Relaxed surfaces of CsGaTe2 (I4/mcm)

Miller indices refer to the conventional cell with roughly a = 9.3 Å, c = 7.1 Å. A slab's termination, or an adsorbate's site, needn't be the most stable one. Unless it was free, the lattice is the bulk crystal's, which may come from another functional.

A (312) slab (10 Cs, 10 Ga and 20 Te atoms), relaxed in r2SCAN+rVV10:
40
Lattice="7.3183 0 0 0.3323 17.8551 0 0 0 27.5364" pbc="T T F"
Cs 1.455 16.305 7.998
Te 0.67 12.674 8.68
Te 4.943 15.944 9.177
Te 2.743 2.06 9.354
Te 6.573 4.989 9.765
Ga 6.088 13.732 9.804
Cs 3.117 9.777 9.896
Ga 1.696 4.222 9.976
Cs 6.496 1.129 10.269
Te 2.751 6.241 11.211
Te 6.623 9.138 11.309
Ga 0.141 6.664 11.611
Ga 3.952 15.624 11.666
Te 4.813 13.092 11.947
Te 1.364 16.01 11.937
Cs 1.207 12.125 12.533
Cs 4.656 3.24 12.585
Te 1.016 2.424 13.435
Te 4.818 17.358 13.44
Ga 5.776 8.785 13.785
Ga 2.207 17.79 13.752
Te 6.635 6.296 14.101
Te 3.165 9.218 14.097
Cs 2.994 5.48 14.951
Cs 6.776 14.45 15.004
Te 6.619 10.565 15.6
Te 3.17 13.483 15.589
Ga 0.191 2.056 15.925
Ga 4.031 10.951 15.87
Te 1.36 17.438 16.227
Te 4.9 2.479 16.325
Cs 1.155 7.591 17.268
Ga 5.955 4.499 17.561
Cs 4.866 16.799 17.641
Ga 1.895 12.843 17.732
Te 1.077 3.731 17.771
Te 4.908 6.66 18.182
Te 3.04 10.631 18.359
Te 7.313 13.901 18.857
Cs 6.528 10.271 19.539
